Relaxed structures: C2/m In2Ge2O7(010) on R-3m Sb2Te3(0001)

3 cells of In2Ge2O7(010) on 6 of Sb2Te3(0001), with [101] along [10-10]; the film is strained by +0.9% and −2.6% in the plane and +1.1% along its normal. The learned potential PET-MAD placed the film on the substrate, for up to three pairs of terminations. DFT then relaxed up to 6 Å on each side of the interface, with the rest of the substrate held and the rest of the film rigid, and the same atoms of each slab alone.

The strained slab of C2/m In2Ge2O7(010) alone (30 Ge, 30 In and 105 O atoms), relaxed in r2SCAN+rVV10:
165
Lattice="0 7.4168 0 -12.8462 0 0 0 0 34.56" pbc="T T F"
O -9.771 1.588 6.75
O -5.489 4.061 6.75
O -1.206 6.532 6.75
O -5.061 0.129 6.758
O -0.779 2.601 6.758
O -9.344 5.074 6.758
In -11.697 2.096 6.956
In -7.415 4.569 6.956
In -3.133 7.041 6.956
O -7.439 0.823 7.84
O -3.157 3.295 7.84
O -11.721 5.767 7.84
Ge -8.849 1.743 8.247
Ge -1.708 2.442 8.249
Ge -4.567 4.216 8.247
Ge -10.272 4.915 8.249
Ge -0.285 6.688 8.247
Ge -5.99 7.387 8.249
O -2.391 0.834 8.53
O -12.398 0.857 8.523
O -10.955 3.307 8.53
O -8.116 3.329 8.523
O -6.673 5.779 8.53
O -3.834 5.801 8.524
O -5.189 0.467 9.74
O -9.633 1.245 9.749
O -0.907 2.939 9.74
O -5.351 3.717 9.749
O -9.471 5.412 9.74
O -1.069 6.189 9.749
In -11.693 2.088 10.138
In -7.411 4.56 10.138
In -3.128 7.033 10.138
In -5.271 2.089 11.093
In -0.989 4.561 11.093
In -9.553 7.034 11.093
O -11.554 0.399 11.38
O -3.272 1.306 11.376
O -7.272 2.871 11.38
O -11.836 3.779 11.376
O -2.989 5.343 11.38
O -7.554 6.251 11.376
O -8.736 0.72 12.829
O -1.003 0.837 12.838
O -6.069 0.977 12.829
Ge -2.429 1.809 12.831
Ge -8.122 2.37 12.829
O -4.454 3.192 12.829
O -9.567 3.309 12.838
O -1.787 3.449 12.829
Ge -10.994 4.282 12.831
Ge -3.84 4.842 12.829
O -0.172 5.664 12.829
O -5.285 5.781 12.838
O -10.351 5.921 12.829
Ge -6.712 6.754 12.831
Ge -12.404 7.314 12.829
O -11.579 0.375 14.307
O -3.249 1.33 14.313
O -7.297 2.847 14.307
O -11.813 3.802 14.313
O -3.015 5.319 14.307
O -7.531 6.274 14.313
In -5.272 2.088 14.548
In -0.99 4.56 14.548
In -9.554 7.032 14.548
In -11.694 2.089 15.56
In -7.412 4.561 15.56
In -3.13 7.033 15.56
O -5.159 0.373 15.799
O -9.67 1.327 15.799
O -0.876 2.846 15.799
O -5.388 3.8 15.799
O -9.441 5.318 15.799
O -1.106 6.272 15.799
O -2.313 0.72 17.279
O -7.426 0.837 17.288
O -12.492 0.977 17.279
Ge -8.853 1.809 17.281
Ge -1.699 2.37 17.279
O -10.877 3.192 17.279
O -3.144 3.309 17.288
O -8.21 3.449 17.279
Ge -4.57 4.282 17.281
Ge -10.263 4.842 17.279
O -6.595 5.664 17.279
O -11.708 5.781 17.288
O -3.928 5.921 17.279
Ge -0.288 6.754 17.281
Ge -5.981 7.314 17.279
O -5.156 0.375 18.758
O -9.672 1.33 18.763
O -0.874 2.847 18.758
O -5.39 3.802 18.763
O -9.438 5.319 18.758
O -1.108 6.274 18.763
In -11.695 2.088 18.998
In -7.413 4.56 18.998
In -3.131 7.032 18.998
In -5.271 2.089 20.01
In -0.989 4.561 20.01
In -9.553 7.033 20.01
O -11.582 0.373 20.249
O -3.247 1.327 20.249
O -7.3 2.846 20.249
O -11.811 3.8 20.249
O -3.018 5.318 20.249
O -7.529 6.272 20.249
O -8.736 0.72 21.73
O -1.003 0.837 21.738
O -6.069 0.977 21.729
Ge -2.429 1.809 21.731
Ge -8.122 2.37 21.729
O -4.454 3.192 21.73
O -9.567 3.309 21.738
O -1.787 3.449 21.729
Ge -10.994 4.282 21.731
Ge -3.84 4.842 21.729
O -0.172 5.664 21.73
O -5.285 5.781 21.738
O -10.351 5.921 21.729
Ge -6.712 6.754 21.731
Ge -12.404 7.314 21.729
O -11.552 0.397 23.178
O -3.274 1.31 23.187
O -7.269 2.869 23.178
O -11.838 3.782 23.187
O -2.987 5.341 23.178
O -7.556 6.254 23.187
In -5.271 2.091 23.464
In -0.989 4.563 23.464
In -9.553 7.035 23.464
In -11.692 2.086 24.42
In -7.41 4.558 24.42
In -3.128 7.031 24.42
O -5.175 0.474 24.827
O -9.646 1.243 24.814
O -0.893 2.946 24.827
O -5.364 3.715 24.814
O -9.457 5.418 24.827
O -1.082 6.187 24.814
O -12.391 0.848 26.034
O -2.369 0.83 26.023
O -10.933 3.302 26.023
O -8.109 3.321 26.034
O -6.651 5.774 26.023
O -3.827 5.793 26.034
Ge -8.858 1.747 26.314
Ge -1.71 2.444 26.309
Ge -4.576 4.219 26.314
Ge -10.274 4.917 26.309
Ge -0.294 6.691 26.314
Ge -5.992 7.389 26.309
O -7.457 0.802 26.711
O -3.175 3.275 26.711
O -11.739 5.747 26.711
In -11.7 2.101 27.599
In -7.418 4.574 27.599
In -3.136 7.046 27.599
O -5.062 0.132 27.799
O -9.777 1.591 27.814
O -0.78 2.604 27.799
O -5.495 4.064 27.814
O -9.344 5.076 27.799
O -1.213 6.536 27.814
